Relaxed surfaces of SiCu3 (Pmmn)

Miller indices refer to the conventional cell with roughly a = 5.1 Å, b = 4.1 Å, c = 4.4 Å. A slab's termination, or an adsorbate's site, needn't be the most stable one. Unless it was free, the lattice is the bulk crystal's, which may come from another functional.

A (001) slab (18 Cu and 6 Si atoms), relaxed in r2SCAN:
24
Lattice="4.0833 0 0 0 5.134 0 0 0 26.1039" pbc="T T F"
Cu 3.063 3.851 7.225
Si 3.063 1.284 7.334
Cu 1.021 0.03 7.844
Cu 1.021 2.537 7.844
Cu 3.063 0.001 9.427
Cu 3.063 2.566 9.427
Si 1.021 3.851 10.001
Cu 1.021 1.284 10.131
Cu 3.063 3.851 11.559
Si 3.063 1.284 11.686
Cu 1.021 0.005 12.286
Cu 1.021 2.562 12.286
Cu 3.063 2.572 13.818
Cu 3.063 5.13 13.818
Si 1.021 3.851 14.418
Cu 1.021 1.284 14.544
Cu 3.063 3.851 15.973
Si 3.063 1.284 16.103
Cu 1.021 2.568 16.677
Cu 1.021 5.133 16.677
Cu 3.063 2.597 18.26
Cu 3.063 5.104 18.26
Si 1.021 3.851 18.77
Cu 1.021 1.284 18.879

A (001) slab (18 Cu and 6 Si atoms), relaxed in r2SCAN:
24
Lattice="4.0833 0 0 0 5.134 0 0 0 25.9868" pbc="T T F"
Cu 3.063 2.581 7.269
Cu 3.063 5.12 7.269
Si 1.021 3.851 7.68
Cu 1.021 1.284 7.808
Si 3.063 1.284 9.369
Cu 3.063 3.851 9.385
Cu 1.021 0.004 10.016
Cu 1.021 2.563 10.016
Cu 3.063 0.003 11.559
Cu 3.063 2.564 11.559
Si 1.021 3.851 12.178
Cu 1.021 1.284 12.273
Cu 3.063 3.851 13.713
Si 3.063 1.284 13.809
Cu 1.021 2.57 14.428
Cu 1.021 5.131 14.428
Cu 3.063 2.571 15.971
Cu 3.063 5.13 15.971
Cu 1.021 1.284 16.602
Si 1.021 3.851 16.618
Cu 3.063 3.851 18.178
Si 3.063 1.284 18.307
Cu 1.021 0.014 18.718
Cu 1.021 2.553 18.718

A (010) slab (18 Cu and 6 Si atoms), relaxed in r2SCAN:
24
Lattice="4.4402 0 0 0 5.134 0 0 0 24.3483" pbc="T T F"
Si 1.46 1.284 7.014
Cu 3.694 0.031 7.052
Cu 3.694 2.536 7.052
Cu 1.496 3.851 7.05
Si 3.028 3.851 9.038
Cu 0.734 0.016 9.114
Cu 2.881 1.284 9.145
Cu 0.734 2.551 9.114
Cu 3.704 2.574 11.146
Cu 1.538 3.851 11.138
Cu 3.704 5.127 11.146
Si 1.42 1.284 11.18
Cu 0.736 0.007 13.202
Cu 2.902 1.284 13.21
Cu 0.736 2.56 13.202
Si 3.021 3.851 13.168
Cu 3.706 2.583 15.235
Cu 1.559 3.851 15.203
Cu 3.706 5.118 15.235
Si 1.412 1.284 15.31
Cu 2.944 1.284 17.298
Cu 0.747 2.598 17.296
Si 2.98 3.851 17.334
Cu 0.747 5.103 17.296

A (201) slab (30 Cu and 10 Si atoms), relaxed in r2SCAN:
40
Lattice="4.0833 0 0 0 10.2578 0 0 0 23.8365" pbc="T T F"
Si 1.021 0.667 7.265
Cu 1.021 3.162 7.261
Cu 1.021 5.828 7.251
Cu 1.021 8.368 7.258
Si 3.063 7.132 7.697
Cu 3.063 1.856 7.818
Cu 3.063 4.537 7.813
Cu 3.063 9.637 7.758
Si 1.021 4.458 9.273
Cu 1.021 7.05 9.403
Cu 1.021 9.676 9.425
Cu 1.021 1.914 9.48
Cu 3.063 3.255 10.029
Cu 3.063 5.754 10.008
Cu 3.063 8.324 10.019
Si 3.063 0.684 10.059
Si 1.021 8.257 11.544
Cu 1.021 3.271 11.61
Cu 1.021 5.757 11.589
Cu 1.021 0.612 11.659
Cu 3.063 1.937 12.177
Cu 3.063 7.049 12.248
Cu 3.063 9.536 12.227
Si 3.063 4.55 12.292
Si 1.021 1.865 13.777
Cu 1.021 4.483 13.817
Cu 1.021 7.052 13.829
Cu 1.021 9.552 13.807
Cu 3.063 0.635 14.356
Cu 3.063 3.131 14.411
Cu 3.063 5.757 14.433
Si 3.063 8.349 14.563
Cu 1.021 0.693 16.019
Cu 1.021 8.27 16.024
Cu 1.021 3.17 16.079
Si 1.021 5.674 16.14
Si 3.063 1.882 16.571
Cu 3.063 4.439 16.579
Cu 3.063 6.979 16.586
Cu 3.063 9.645 16.575

A (101) slab (24 Cu and 8 Si atoms), relaxed in r2SCAN:
32
Lattice="4.0833 0 0 0 6.7878 0 0 0 26.9208" pbc="T T F"
Cu 1.021 4.877 7.258
Cu 3.063 3.545 7.446
Cu 1.021 0.433 8.016
Si 3.063 5.913 8.071
Si 1.021 2.827 8.489
Cu 3.063 1.483 8.92
Cu 1.021 5.292 9.665
Cu 3.063 3.845 9.862
Cu 1.021 1.016 10.456
Cu 3.063 6.327 10.607
Cu 1.021 3.355 11.255
Si 3.063 1.974 11.548
Si 1.021 5.773 12.03
Cu 3.063 4.389 12.359
Cu 1.021 1.442 12.922
Cu 3.063 6.756 13.117
Cu 1.021 3.884 13.804
Cu 3.063 2.41 13.999
Cu 1.021 6.251 14.562
Si 3.063 4.867 14.891
Si 1.021 1.878 15.373
Cu 3.063 0.497 15.666
Cu 1.021 4.313 16.314
Cu 3.063 2.836 16.464
Cu 1.021 0.007 17.058
Cu 3.063 5.348 17.256
Cu 1.021 2.369 18.001
Si 3.063 1.025 18.432
Si 1.021 4.727 18.85
Cu 3.063 3.419 18.905
Cu 1.021 0.307 19.475
Cu 3.063 5.762 19.662
